Relaxed point defects in Zr3WN6 (Iba2)

Each is one defect in a periodic cell, named by the atoms that it adds and removes. Nearby atoms may have rearranged, and its site needn't be the most stable one. Unless it was free, the lattice is the bulk crystal's, which may come from another functional.

Zr in place of one N atom (N47W8Zr25, charge +1), loosely relaxed in r2SCAN:
80
Lattice="-10.0288 0 0 0 10.0336 0 0 0 -10.0784" pbc="T T T"
Zr -7.608 2.181 -9.689
Zr -7.536 7.113 -9.651
Zr -2.438 7.906 -9.726
Zr -2.489 2.908 -9.633
Zr -4.966 0 -9.274
Zr -10.014 5.003 -9.29
N -0.859 8.919 -8.692
N -3.336 1.26 -8.468
N -3.916 4.064 -8.525
N -6.13 5.951 -8.52
N -1.721 6.274 -8.496
N -6.594 8.764 -8.503
N -8.404 3.726 -8.443
N -6.265 1.373 -8.075
N -1.257 3.691 -8.121
N -8.83 6.382 -8.147
N -3.723 8.68 -8.009
Zr -9.843 0.177 -7.459
Zr -4.585 2.594 -7.217
Zr -0.351 7.345 -7.176
Zr -5.401 7.419 -7.19
W -7.451 4.884 -7.114
W -2.513 5.122 -7.091
W -7.155 10.009 -7.104
W -2.752 0.017 -7.012
Zr -9.816 2.963 -6.865
N -1.271 1.413 -6.356
N -6.238 3.648 -6.362
N -8.749 8.68 -6.385
N -3.762 6.362 -6.338
N -8.492 1.361 -6.077
N -1.184 5.719 -5.88
N -1.541 8.806 -5.903
N -3.913 0.833 -5.818
N -3.412 3.706 -5.825
N -8.725 4.49 -5.757
N -6.557 6.322 -5.8
N -6.087 9.102 -5.765
Zr -5.003 5.014 -5.005
Zr -0.017 0.004 -4.794
Zr -2.466 2.146 -4.654
Zr -7.551 7.917 -4.737
Zr -7.548 2.888 -4.593
Zr -2.499 7.147 -4.582
Zr -0.022 4.963 -4.17
Zr -5.019 9.999 -4.145
N -6.749 1.259 -3.472
N -6.159 4.075 -3.466
N -3.867 5.937 -3.472
N -8.277 6.257 -3.465
N -3.393 8.731 -3.512
N -1.173 0.919 -3.378
N -1.759 3.728 -3.426
N -8.897 9.051 -3.438
N -1.181 6.397 -3.07
N -3.84 1.355 -2.971
N -8.849 3.598 -3.03
N -6.233 8.682 -2.893
Zr -5.482 2.538 -2.159
Zr -0.403 2.507 -2.153
Zr -9.616 7.486 -2.209
Zr -4.559 7.48 -2.163
W -7.517 5.153 -2.109
W -2.607 0.071 -2.033
W -2.52 4.909 -2.037
W -7.365 9.982 -2.024
N -1.276 8.679 -1.416
N -3.793 3.673 -1.327
N -6.234 6.33 -1.327
N -8.813 1.389 -1.189
N -8.84 5.784 -0.855
N -6.184 0.795 -0.814
N -1.741 1.297 -0.813
N -1.18 4.214 -0.842
N -3.379 6.317 -0.78
N -8.358 8.699 -0.829
N -3.853 9.198 -0.814
N -6.619 3.672 -0.729
Zr -0.005 9.947 -0.309
Zr -5.022 4.993 -0.006

Zr in place of one N atom (N47W8Zr25, charge +3), loosely relaxed in r2SCAN:
80
Lattice="-10.0288 0 0 0 10.0336 0 0 0 -10.0784" pbc="T T T"
Zr -7.581 2.209 -9.705
Zr -7.537 7.129 -9.658
Zr -2.434 7.911 -9.688
Zr -2.481 2.907 -9.64
Zr -4.992 0 -9.273
Zr -10.014 4.986 -9.314
N -0.843 8.938 -8.675
N -3.327 1.254 -8.461
N -8.459 3.711 -8.48
N -3.918 4.071 -8.531
N -6.148 5.918 -8.484
N -1.73 6.274 -8.489
N -6.603 8.764 -8.492
N -6.242 1.377 -8.101
N -1.27 3.676 -8.116
N -8.814 6.37 -8.136
N -3.726 8.674 -8.028
Zr -9.852 0.122 -7.358
Zr -4.604 2.601 -7.22
Zr -0.354 7.289 -7.156
Zr -5.376 7.478 -7.193
W -7.149 0.024 -7.087
W -7.393 5.045 -7.083
W -2.534 5.091 -7.113
W -2.769 0.059 -7.018
Zr -9.726 2.956 -6.977
N -6.244 3.694 -6.407
N -1.248 1.348 -6.293
N -3.795 6.332 -6.349
N -8.787 8.666 -6.3
N -8.394 1.393 -6.181
N -1.202 5.681 -5.885
N -1.607 8.715 -5.92
N -3.922 0.845 -5.83
N -3.437 3.698 -5.812
N -8.779 4.373 -5.798
N -6.639 6.313 -5.83
N -6.067 9.087 -5.772
Zr -5.001 4.982 -5.014
Zr -7.567 7.962 -4.701
Zr -0.237 9.823 -4.679
Zr -2.524 2.16 -4.57
Zr -7.55 2.881 -4.612
Zr -2.522 7.118 -4.613
Zr -0.004 5.031 -4.167
Zr -5.009 9.979 -4.141
N -6.755 1.244 -3.477
N -1.684 3.786 -3.486
N -6.156 4.061 -3.488
N -3.866 5.901 -3.456
N -8.251 6.274 -3.467
N -3.372 8.722 -3.5
N -1.145 1.018 -3.387
N -8.883 9.076 -3.404
N -8.822 3.625 -3.051
N -1.143 6.486 -3.128
N -3.834 1.358 -2.996
N -6.218 8.68 -2.875
Zr -5.482 2.516 -2.182
Zr -9.599 7.482 -2.171
Zr -4.548 7.464 -2.167
Zr -0.369 2.554 -2.141
W -7.513 5.142 -2.114
W -2.603 0.032 -1.98
W -2.573 4.909 -2.047
W -7.353 9.982 -2.032
N -3.794 3.677 -1.351
N -1.259 8.714 -1.427
N -6.223 6.33 -1.309
N -8.807 1.418 -1.168
N -1.193 4.215 -0.851
N -8.829 5.79 -0.866
N -6.168 0.806 -0.826
N -1.74 1.298 -0.814
N -3.33 6.311 -0.797
N -8.36 8.716 -0.804
N -3.845 9.198 -0.812
N -6.594 3.682 -0.745
Zr -10.026 9.981 -0.29
Zr -5.031 4.985 -0.011

Zr in place of one N atom (N47W8Zr25, charge +5), loosely relaxed in r2SCAN:
80
Lattice="-10.0288 0 0 0 10.0336 0 0 0 -10.0784" pbc="T T T"
Zr -7.502 2.302 -9.702
Zr -7.452 7.123 -9.697
Zr -2.523 2.919 -9.633
Zr -2.399 7.927 -9.644
Zr -5.061 10.015 -9.356
Zr -10.018 4.951 -9.334
N -0.858 9.086 -8.588
N -3.41 1.262 -8.517
N -3.928 4.08 -8.523
N -1.681 6.286 -8.542
N -6.587 8.741 -8.513
N -8.479 3.695 -8.406
N -6.144 5.85 -8.442
N -1.278 3.66 -8.158
N -6.247 1.333 -8.117
N -8.776 6.309 -8.076
N -3.724 8.671 -8.047
Zr -4.686 2.609 -7.215
W -2.588 5.002 -7.169
W -7.453 5.123 -7.161
Zr -0.378 7.25 -7.169
Zr -5.376 7.465 -7.191
W -2.83 0.138 -7.101
W -7.156 10.006 -7.111
Zr -9.971 0.025 -6.915
Zr -9.767 2.986 -6.913
N -8.399 1.39 -6.373
N -1.391 1.453 -6.385
N -3.828 6.297 -6.418
N -6.262 3.661 -6.319
N -8.703 8.563 -6.347
N -1.537 8.735 -5.958
N -3.953 0.907 -5.85
N -1.226 5.606 -5.948
N -3.428 3.717 -5.84
N -6.652 6.304 -5.832
N -6.062 9.095 -5.802
N -8.795 4.323 -5.721
Zr -5.043 4.956 -5.035
Zr -2.604 7.069 -4.786
Zr -7.489 2.866 -4.698
Zr -7.57 7.952 -4.723
Zr -2.475 2.18 -4.629
Zr -0.003 5.139 -4.216
Zr -4.93 9.967 -4.201
Zr -0.75 9.217 -3.988
N -0.836 6.98 -3.596
N -3.237 8.75 -3.583
N -6.728 1.223 -3.533
N -1.624 3.868 -3.506
N -6.176 4.065 -3.479
N -3.782 5.872 -3.472
N -1.156 1.056 -3.368
N -8.138 6.297 -3.411
N -8.797 9.16 -3.362
N -3.83 1.352 -2.985
N -8.788 3.682 -2.964
N -6.141 8.664 -2.911
Zr -5.511 2.455 -2.17
W -7.603 4.962 -2.212
W -7.318 9.871 -2.193
Zr -0.384 2.562 -2.091
Zr -4.477 7.417 -2.142
W -2.664 4.831 -2.043
Zr -9.467 7.435 -2.034
W -2.667 0.144 -1.948
N -1.143 8.78 -1.518
N -3.835 3.629 -1.344
N -6.112 6.464 -1.163
N -6.215 0.854 -0.867
N -1.224 4.212 -0.86
N -1.776 1.302 -0.767
N -8.983 1.619 -0.83
N -6.567 3.724 -0.767
N -8.789 5.79 -0.836
N -3.228 6.278 -0.831
N -8.315 8.753 -0.778
N -3.816 9.157 -0.836
Zr -10.025 9.966 -0.218
Zr -5.055 5.033 -0.038

Zr in place of one N atom (N47W8Zr25, charge -1), loosely relaxed in r2SCAN:
80
Lattice="-10.0288 0 0 0 10.0336 0 0 0 -10.0784" pbc="T T T"
Zr -5.06 4.953 -10.07
Zr -0.035 0.099 -10.031
Zr -2.514 2.915 -9.675
Zr -2.497 7.991 -9.676
Zr -7.551 7.108 -9.598
Zr -4.969 0.053 -9.295
Zr -7.277 2.269 -9.274
Zr -10.008 5.034 -9.252
N -3.38 1.345 -8.568
N -8.816 0.896 -8.452
N -8.438 3.786 -8.483
N -3.8 4.316 -8.48
N -6.158 5.943 -8.492
N -1.683 6.326 -8.519
N -6.705 8.759 -8.54
N -1.131 9.174 -8.479
N -8.858 6.448 -8.115
N -1.219 3.681 -8.012
N -3.824 8.718 -8.049
N -6.133 1.228 -7.737
W -7.481 9.958 -7.261
Zr -9.655 2.465 -7.177
Zr -4.536 2.532 -7.217
W -2.485 4.991 -7.224
Zr -5.4 7.507 -7.168
Zr -0.412 7.533 -7.189
W -7.484 4.978 -7.082
W -2.544 9.977 -7.043
N -6.208 3.708 -6.44
N -1.232 1.344 -6.329
N -3.839 6.362 -6.278
N -8.852 8.66 -6.238
N -3.86 0.8 -5.903
N -8.86 4.266 -5.919
N -1.146 5.916 -5.87
N -6.178 9.113 -5.871
N -8.465 1.31 -5.798
N -3.369 3.711 -5.817
N -6.682 6.289 -5.827
N -1.714 8.751 -5.83
Zr -9.982 0.024 -5.04
Zr -4.984 5.041 -5.04
Zr -7.542 2.89 -4.813
Zr -2.538 2.084 -4.693
Zr -2.518 7.051 -4.684
Zr -7.533 7.916 -4.71
Zr -0.064 4.956 -4.26
Zr -5.123 0.052 -4.239
N -6.665 1.259 -3.489
N -1.832 3.776 -3.487
N -3.926 5.933 -3.463
N -8.364 6.231 -3.486
N -3.225 8.707 -3.469
N -1.178 0.841 -3.448
N -6.275 4.053 -3.364
N -8.851 9.082 -3.394
N -9.078 3.367 -3.306
N -6.121 8.579 -3.098
N -3.76 1.316 -3.022
N -1.215 6.37 -3.009
Zr -0.694 2.521 -2.222
Zr -4.536 7.501 -2.17
W -2.524 9.908 -2.217
Zr -5.208 2.504 -2.134
W -7.401 5.282 -2.09
Zr -9.673 7.516 -2.136
W -7.418 9.673 -2.063
Zr -7.828 2.356 -1.978
W -2.459 5.068 -2.004
N -6.182 6.434 -1.258
N -1.207 8.71 -1.254
N -3.744 3.702 -1.25
N -8.827 5.857 -0.855
N -3.859 9.256 -0.851
N -6.399 0.929 -0.793
N -1.183 4.299 -0.819
N -3.344 6.365 -0.776
N -1.529 1.361 -0.675
N -6.723 3.769 -0.72
N -8.428 8.774 -0.733

Zr in place of one N atom (N47W8Zr25, charge -3), loosely relaxed in r2SCAN:
80
Lattice="-10.0288 0 0 0 10.0336 0 0 0 -10.0784" pbc="T T T"
Zr -5.2 4.814 -10.05
Zr -2.414 2.898 -9.647
Zr -7.563 7.142 -9.603
Zr -2.499 7.959 -9.623
Zr -7.355 2.191 -9.51
Zr -0.012 5.046 -9.511
Zr -4.979 0 -9.279
N -8.658 0.586 -8.619
N -6.019 6.094 -8.598
N -6.557 8.757 -8.565
N -1.083 9.153 -8.563
N -3.291 1.329 -8.476
N -3.784 4.31 -8.545
N -1.536 6.281 -8.491
N -8.43 3.614 -8.196
N -8.74 6.351 -8.053
N -1.196 3.648 -7.951
N -3.74 8.692 -8.026
N -6.158 1.291 -7.856
Zr -9.827 2.052 -7.5
Zr -4.653 2.649 -7.334
W -7.015 4.856 -7.329
W -7.476 0.046 -7.191
W -2.671 5.032 -7.227
Zr -5.372 7.594 -7.184
Zr -0.371 7.725 -7.215
W -2.652 0.132 -7.016
Zr -9.71 4.816 -6.844
N -3.683 6.386 -6.275
N -1.301 1.332 -6.227
N -6.252 3.569 -6.164
N -8.795 8.657 -6.238
N -3.926 0.811 -5.874
N -8.444 1.272 -5.905
N -3.36 3.725 -5.888
N -6.49 6.243 -5.868
N -1.64 8.768 -5.824
N -6.135 9.106 -5.848
N -0.947 6.005 -5.7
Zr -4.964 5.03 -5.009
Zr -9.991 9.994 -5.036
Zr -7.486 7.861 -4.668
Zr -2.574 2.141 -4.583
Zr -7.642 2.822 -4.618
Zr -2.416 7.162 -4.6
Zr -5.103 9.999 -4.19
Zr -0.116 5.048 -3.951
N -6.734 1.293 -3.482
N -1.745 3.703 -3.472
N -8.371 6.287 -3.482
N -3.369 8.768 -3.466
N -1.204 0.835 -3.435
N -6.197 4.146 -3.443
N -3.871 5.92 -3.409
N -8.865 9.15 -3.439
N -3.898 1.413 -3.068
N -8.902 3.55 -3.12
N -6.196 8.594 -3.053
N -1.243 6.459 -2.898
Zr -5.496 2.416 -2.153
Zr -0.501 2.533 -2.169
W -7.368 5.083 -2.156
Zr -9.574 7.548 -2.145
Zr -4.605 7.602 -2.14
W -2.41 9.981 -2.126
W -7.678 0.07 -1.994
W -2.723 5.055 -1.972
N -8.873 1.351 -1.398
N -3.884 3.688 -1.341
N -6.187 6.289 -1.333
N -1.202 8.731 -1.338
N -1.226 4.192 -0.889
N -8.848 5.932 -0.869
N -6.215 0.791 -0.8
N -1.81 1.321 -0.839
N -6.89 3.7 -0.842
N -8.372 8.786 -0.761
N -3.837 9.16 -0.791
N -3.347 6.31 -0.72
Zr -0.071 0.09 -0.015

Zr in place of one N atom (N47W8Zr25, charge +2, atomic moments summing to 0.8 μB), loosely relaxed in r2SCAN:
80
Lattice="-10.0288 0 0 0 10.0336 0 0 0 -10.0784" pbc="T T T"
Zr -5.028 4.992 -10.077
Zr -7.599 2.184 -9.696
Zr -2.444 7.908 -9.708
Zr -2.478 2.911 -9.633
Zr -7.543 7.123 -9.644
Zr -4.99 0.004 -9.27
Zr -10.021 4.998 -9.307
N -0.848 8.894 -8.711
N -3.333 1.256 -8.464
N -8.404 3.732 -8.455
N -3.917 4.063 -8.53
N -6.138 5.94 -8.51
N -1.732 6.264 -8.495
N -6.62 8.77 -8.488
N -8.829 6.383 -8.151
N -6.264 1.37 -8.057
N -1.251 3.682 -8.125
N -3.73 8.68 -8.006
Zr -9.883 0.141 -7.437
Zr -4.589 2.592 -7.218
Zr -0.354 7.318 -7.174
Zr -5.405 7.441 -7.189
W -7.428 4.935 -7.094
W -2.529 5.111 -7.092
W -7.173 10.022 -7.075
W -2.765 0.033 -7.013
Zr -9.764 2.933 -6.948
N -6.241 3.663 -6.382
N -1.268 1.416 -6.313
N -3.776 6.355 -6.346
N -8.761 8.666 -6.343
N -8.482 1.337 -6.053
N -1.193 5.701 -5.878
N -1.54 8.798 -5.92
N -3.919 0.837 -5.82
N -3.427 3.704 -5.817
N -8.768 4.41 -5.796
N -6.596 6.309 -5.817
N -6.083 9.102 -5.763
Zr -5.002 5.003 -5.004
Zr -0.04 10.004 -4.779
Zr -7.561 7.928 -4.721
Zr -2.509 2.139 -4.601
Zr -7.551 2.88 -4.594
Zr -2.49 7.156 -4.601
Zr -0.009 5.017 -4.162
Zr -5.01 9.99 -4.138
N -6.748 1.248 -3.469
N -1.706 3.763 -3.472
N -6.155 4.066 -3.473
N -3.844 5.915 -3.467
N -8.271 6.263 -3.467
N -3.392 8.725 -3.512
N -1.163 0.956 -3.377
N -8.867 9.087 -3.408
N -8.85 3.592 -3.074
N -1.149 6.463 -3.111
N -3.842 1.359 -2.987
N -6.216 8.677 -2.87
Zr -5.489 2.514 -2.169
Zr -9.596 7.493 -2.199
Zr -4.536 7.477 -2.168
Zr -0.387 2.534 -2.148
W -2.572 4.895 -2.054
W -7.494 5.149 -2.092
W -2.584 0.053 -2.006
W -7.36 9.964 -2.039
N -1.27 8.701 -1.432
N -3.799 3.672 -1.346
N -6.222 6.332 -1.332
N -8.819 1.416 -1.165
N -1.192 4.215 -0.852
N -8.829 5.786 -0.863
N -6.184 0.808 -0.809
N -1.751 1.299 -0.807
N -3.35 6.305 -0.792
N -8.358 8.711 -0.81
N -3.848 9.197 -0.809
N -6.618 3.689 -0.741
Zr -0.003 9.965 -0.306

Zr in place of one N atom (N47W8Zr25, charge +4, atomic moments summing to 0.6 μB), loosely relaxed in r2SCAN:
80
Lattice="-10.0288 0 0 0 10.0336 0 0 0 -10.0784" pbc="T T T"
Zr -7.528 2.269 -9.708
Zr -7.451 7.124 -9.695
Zr -2.516 2.911 -9.624
Zr -2.4 7.928 -9.636
Zr -10.018 4.959 -9.334
Zr -5.057 10.01 -9.333
N -0.865 9.046 -8.597
N -3.398 1.255 -8.506
N -3.934 4.07 -8.525
N -1.686 6.282 -8.54
N -6.592 8.737 -8.51
N -8.47 3.702 -8.432
N -6.148 5.846 -8.444
N -1.278 3.667 -8.158
N -6.253 1.34 -8.114
N -8.778 6.314 -8.074
N -3.73 8.666 -8.042
Zr -4.684 2.602 -7.216
W -2.587 5.005 -7.166
W -7.462 5.123 -7.157
Zr -0.381 7.258 -7.169
Zr -5.385 7.475 -7.193
W -2.816 0.123 -7.083
W -7.174 10.019 -7.094
Zr -9.963 0.046 -6.961
Zr -9.759 2.951 -6.944
N -1.38 1.464 -6.357
N -3.834 6.296 -6.424
N -8.369 1.401 -6.303
N -6.261 3.661 -6.321
N -8.717 8.57 -6.338
N -1.553 8.737 -5.975
N -1.235 5.617 -5.943
N -3.948 0.908 -5.838
N -3.432 3.717 -5.838
N -6.658 6.306 -5.829
N -6.065 9.097 -5.794
N -8.803 4.317 -5.737
Zr -5.05 4.957 -5.035
Zr -2.608 7.073 -4.786
Zr -7.504 2.856 -4.717
Zr -7.573 7.963 -4.721
Zr -2.472 2.178 -4.637
Zr 0.001 5.144 -4.225
Zr -4.933 9.973 -4.193
Zr -0.734 9.227 -4.019
N -0.833 6.995 -3.605
N -3.231 8.753 -3.575
N -6.72 1.227 -3.525
N -1.626 3.88 -3.505
N -6.176 4.073 -3.474
N -3.785 5.876 -3.472
N -1.159 1.056 -3.37
N -8.144 6.3 -3.415
N -8.797 9.159 -3.364
N -3.829 1.349 -2.967
N -8.793 3.69 -2.974
N -6.144 8.675 -2.895
Zr -5.515 2.454 -2.167
W -7.601 4.962 -2.22
W -7.325 9.889 -2.176
Zr -0.381 2.556 -2.103
Zr -4.48 7.418 -2.138
W -2.663 4.825 -2.039
Zr -9.472 7.447 -2.033
W -2.656 0.137 -1.945
N -1.134 8.787 -1.514
N -3.836 3.624 -1.339
N -6.114 6.455 -1.169
N -6.201 0.846 -0.857
N -8.931 1.573 -0.948
N -1.221 4.207 -0.86
N -1.757 1.303 -0.763
N -6.58 3.711 -0.761
N -8.793 5.797 -0.837
N -3.231 6.276 -0.832
N -8.318 8.753 -0.773
N -3.813 9.161 -0.827
Zr -10.013 9.988 -0.2
Zr -5.065 5.022 -0.038

Zr in place of one N atom (N47W8Zr25, charge +6, atomic moments summing to 0.7 μB), loosely relaxed in r2SCAN:
80
Lattice="-10.0288 0 0 0 10.0336 0 0 0 -10.0784" pbc="T T T"
Zr -7.491 2.305 -9.681
Zr -7.458 7.116 -9.703
Zr -2.522 2.925 -9.637
Zr -2.401 7.921 -9.645
Zr -5.061 10.016 -9.359
Zr -10.02 4.959 -9.337
N -0.855 9.126 -8.587
N -3.413 1.265 -8.522
N -3.926 4.082 -8.517
N -1.655 6.303 -8.545
N -6.603 8.738 -8.508
N -8.472 3.709 -8.399
N -6.144 5.852 -8.442
N -1.279 3.668 -8.164
N -6.228 1.313 -8.098
N -8.769 6.318 -8.073
N -3.727 8.672 -8.047
Zr -4.69 2.605 -7.217
W -2.6 4.981 -7.157
W -7.448 5.112 -7.156
Zr -0.374 7.22 -7.162
Zr -5.37 7.445 -7.202
W -2.84 0.139 -7.117
W -7.156 9.968 -7.101
Zr -10 0.016 -6.894
Zr -9.775 3.004 -6.919
N -8.422 1.381 -6.46
N -1.392 1.457 -6.387
N -3.821 6.295 -6.421
N -8.672 8.58 -6.353
N -6.261 3.664 -6.32
N -1.218 5.596 -5.954
N -3.954 0.899 -5.858
N -1.524 8.738 -5.947
N -3.421 3.717 -5.843
N -6.64 6.31 -5.829
N -6.058 9.113 -5.815
N -8.786 4.33 -5.719
Zr -5.045 4.961 -5.029
Zr -2.604 7.066 -4.788
Zr -7.485 2.879 -4.689
Zr -7.561 7.946 -4.702
Zr -2.467 2.181 -4.617
Zr -0.004 5.13 -4.212
Zr -4.913 9.978 -4.192
Zr -0.76 9.214 -3.969
N -0.829 6.977 -3.604
N -3.238 8.751 -3.585
N -6.746 1.223 -3.526
N -1.624 3.863 -3.508
N -6.178 4.06 -3.48
N -3.78 5.873 -3.472
N -1.15 1.06 -3.363
N -8.14 6.297 -3.413
N -8.798 9.154 -3.365
N -3.832 1.353 -2.987
N -8.782 3.683 -2.962
N -6.145 8.663 -2.933
Zr -5.518 2.456 -2.164
W -7.6 4.968 -2.205
W -7.315 9.869 -2.196
Zr -0.376 2.57 -2.085
Zr -4.483 7.414 -2.145
W -2.665 4.833 -2.042
Zr -9.471 7.431 -2.033
W -2.671 0.146 -1.941
N -1.153 8.781 -1.527
N -3.837 3.631 -1.344
N -6.12 6.45 -1.176
N -6.223 0.845 -0.867
N -1.224 4.219 -0.864
N -1.783 1.307 -0.77
N -8.988 1.629 -0.797
N -6.57 3.719 -0.76
N -8.79 5.79 -0.839
N -3.234 6.279 -0.828
N -8.32 8.755 -0.778
N -3.819 9.153 -0.838
Zr -0.01 9.97 -0.238
Zr -5.055 5.034 -0.038

Zr in place of one W atom (N48W7Zr25, charge -2), loosely relaxed in r2SCAN:
80
Lattice="-10.0288 0 0 0 10.0336 0 0 0 -10.0784" pbc="T T T"
Zr -10.018 0.019 -10.067
Zr -5.008 5.037 -10.073
Zr -7.507 2.109 -9.682
Zr -2.507 2.908 -9.619
Zr -7.58 7.129 -9.63
Zr -2.563 7.923 -9.62
Zr -5.073 0.043 -9.231
Zr -10.023 5.008 -9.206
N -8.902 0.926 -8.463
N -3.317 1.262 -8.509
N -8.324 3.762 -8.5
N -3.924 4.052 -8.519
N -6.121 5.971 -8.533
N -1.71 6.278 -8.5
N -6.722 8.775 -8.525
N -1.147 9.1 -8.494
N -1.174 3.605 -8.087
N -8.861 6.42 -8.083
N -3.849 8.63 -8.098
N -6.21 1.373 -8.008
Zr -5.449 7.52 -7.265
Zr -0.438 7.554 -7.253
Zr -9.581 2.475 -7.241
Zr -4.582 2.502 -7.217
W -2.479 0.079 -7.059
W -7.515 4.912 -7.039
W -2.51 5.098 -7.022
W -7.517 9.971 -7.045
N -1.226 1.324 -6.39
N -6.24 3.677 -6.372
N -3.774 6.351 -6.373
N -8.799 8.695 -6.384
N -3.821 0.787 -5.878
N -8.842 4.254 -5.87
N -1.172 5.778 -5.864
N -6.189 9.233 -5.889
N -8.399 1.299 -5.807
N -3.376 3.715 -5.825
N -6.632 6.308 -5.846
N -1.64 8.729 -5.829
Zr -5.022 5.025 -5.034
Zr -10.013 10.015 -5.041
Zr -2.506 2.098 -4.57
Zr -7.521 2.916 -4.568
Zr -2.476 7.123 -4.574
Zr -7.518 7.893 -4.624
Zr -5.003 0.007 -4.218
Zr -10.016 5.014 -4.168
N -6.571 1.321 -3.568
N -1.045 0.984 -3.507
N -6.142 4.13 -3.464
N -3.916 5.984 -3.508
N -8.351 6.266 -3.476
N -3.295 8.762 -3.467
N -8.972 9.007 -3.514
N -1.72 3.757 -3.447
N -8.851 3.603 -3.07
N -6.164 8.578 -3.142
N -3.78 1.391 -3.048
N -1.198 6.391 -3.029
Zr -5.409 2.5 -2.187
Zr -0.379 2.458 -2.167
Zr -9.625 7.524 -2.168
Zr -4.579 7.509 -2.232
Zr -7.524 0.009 -2.085
W -2.476 4.913 -1.993
W -7.48 5.106 -1.999
W -2.535 9.954 -1.959
N -3.766 3.689 -1.314
N -6.26 6.387 -1.328
N -1.266 8.695 -1.317
N -8.857 1.43 -1.143
N -6.087 0.965 -0.786
N -1.693 1.305 -0.811
N -6.639 3.764 -0.791
N -1.175 4.248 -0.811
N -8.851 5.758 -0.829
N -3.393 6.323 -0.793
N -3.863 9.248 -0.832
N -8.544 8.669 -0.699

W in place of one N atom (N47W9Zr24, charge +1), loosely relaxed in r2SCAN:
80
Lattice="-10.0288 0 0 0 10.0336 0 0 0 -10.0784" pbc="T T T"
Zr -7.566 2.232 -9.744
Zr -2.501 2.973 -9.66
Zr -7.553 7.133 -9.653
Zr -2.457 7.92 -9.709
Zr -5.003 0.004 -9.337
Zr -9.994 5.02 -9.337
N -0.976 8.983 -8.615
N -3.331 1.274 -8.54
N -8.394 3.767 -8.51
N -3.948 4.054 -8.541
N -6.133 5.969 -8.539
N -1.754 6.267 -8.517
N -6.608 8.778 -8.531
N -8.843 6.431 -8.176
N -6.271 1.361 -8.057
N -1.257 3.71 -8.115
N -3.775 8.672 -8.07
W -9.93 0.091 -7.302
W -2.662 0.052 -7.184
Zr -4.578 2.558 -7.216
Zr -0.39 7.373 -7.223
Zr -5.39 7.467 -7.212
W -7.235 10.007 -7.158
Zr -9.727 2.847 -7.068
W -7.416 4.933 -7.096
W -2.475 5.114 -7.104
N -6.231 3.653 -6.404
N -1.187 1.429 -6.334
N -3.767 6.362 -6.344
N -8.788 8.687 -6.294
N -8.522 1.271 -5.996
N -3.872 0.831 -5.886
N -1.177 5.754 -5.883
N -1.431 8.885 -5.941
N -3.408 3.701 -5.835
N -8.766 4.384 -5.85
N -6.603 6.292 -5.85
N -6.116 9.097 -5.819
Zr -4.978 5.014 -5.043
Zr -7.576 7.932 -4.751
Zr -9.979 0.042 -4.736
Zr -2.472 2.083 -4.706
Zr -7.572 2.85 -4.634
Zr -2.48 7.167 -4.616
Zr -10.001 5.025 -4.19
Zr -4.946 10.012 -4.241
N -3.376 8.731 -3.573
N -6.715 1.239 -3.505
N -1.766 3.76 -3.48
N -6.198 4.107 -3.494
N -3.827 5.922 -3.502
N -8.321 6.272 -3.506
N -1.17 0.958 -3.354
N -8.794 9.121 -3.358
N -8.907 3.522 -3.18
N -1.163 6.429 -3.075
N -3.834 1.366 -3.018
N -6.163 8.677 -2.896
Zr -5.477 2.496 -2.192
Zr -9.603 7.501 -2.157
Zr -4.471 7.511 -2.178
Zr -0.383 2.548 -2.125
W -2.528 4.889 -2.142
W -7.387 5.17 -2.123
W -7.331 9.891 -2.125
W -2.519 0.119 -2.012
N -3.802 3.694 -1.358
N -6.199 6.376 -1.393
N -1.215 8.74 -1.397
N -8.906 1.522 -1.033
N -1.187 4.235 -0.863
N -8.81 5.818 -0.886
N -6.193 0.88 -0.84
N -1.772 1.326 -0.784
N -6.648 3.755 -0.808
N -3.397 6.334 -0.777
N -8.344 8.764 -0.779
N -3.833 9.206 -0.85
Zr -10.017 10.008 -0.148
Zr -4.981 5.031 -0.016

W in place of one N atom (N47W9Zr24, charge +3), loosely relaxed in r2SCAN:
80
Lattice="-10.0288 0 0 0 10.0336 0 0 0 -10.0784" pbc="T T T"
Zr -7.547 2.238 -9.739
Zr -2.497 2.951 -9.654
Zr -7.551 7.123 -9.67
Zr -2.445 7.936 -9.743
Zr -4.994 0.018 -9.321
Zr -10.007 5.002 -9.337
N -0.907 9.006 -8.634
N -3.344 1.27 -8.507
N -8.421 3.736 -8.507
N -3.931 4.074 -8.545
N -6.143 5.946 -8.521
N -1.742 6.278 -8.517
N -6.637 8.78 -8.514
N -8.834 6.406 -8.173
N -1.257 3.695 -8.134
N -6.275 1.36 -8.04
N -3.749 8.683 -8.037
W -9.904 0.059 -7.335
Zr -4.584 2.59 -7.23
Zr -0.383 7.336 -7.209
Zr -5.395 7.455 -7.213
W -2.757 0.031 -7.08
Zr -9.719 2.842 -7.078
W -7.42 4.981 -7.082
W -2.506 5.114 -7.126
W -7.235 10.01 -7.14
N -1.217 1.368 -6.441
N -6.242 3.677 -6.412
N -3.783 6.35 -6.362
N -8.783 8.68 -6.328
N -8.546 1.273 -5.977
N -1.472 8.857 -5.965
N -3.886 0.833 -5.864
N -8.786 4.352 -5.855
N -1.192 5.736 -5.901
N -6.627 6.313 -5.85
N -3.419 3.698 -5.827
N -6.11 9.137 -5.814
Zr -4.981 5 -5.031
Zr -10.001 0.012 -4.761
Zr -7.569 7.961 -4.727
Zr -2.505 2.124 -4.611
Zr -7.574 2.876 -4.63
Zr -2.48 7.165 -4.62
Zr -10.023 5.035 -4.198
Zr -4.973 9.998 -4.178
N -3.381 8.733 -3.556
N -6.743 1.245 -3.482
N -1.709 3.776 -3.498
N -6.174 4.086 -3.497
N -3.822 5.917 -3.49
N -8.277 6.282 -3.503
N -1.163 0.979 -3.369
N -8.812 9.113 -3.373
N -8.863 3.587 -3.133
N -1.138 6.471 -3.124
N -3.828 1.382 -3.038
N -6.184 8.688 -2.885
Zr -5.48 2.526 -2.196
Zr -9.591 7.508 -2.183
Zr -4.491 7.502 -2.185
Zr -0.359 2.569 -2.133
W -2.555 4.902 -2.111
W -7.443 5.177 -2.135
W -7.329 9.949 -2.105
W -2.5 0.101 -2.014
N -3.794 3.697 -1.372
N -6.201 6.357 -1.375
N -1.221 8.735 -1.396
N -8.849 1.497 -1.08
N -1.188 4.227 -0.87
N -8.808 5.804 -0.897
N -6.175 0.844 -0.834
N -1.746 1.312 -0.794
N -6.601 3.73 -0.777
N -3.34 6.331 -0.8
N -8.353 8.744 -0.79
N -3.817 9.217 -0.837
Zr -9.981 10.002 -0.207
Zr -5.003 5.023 -0.018
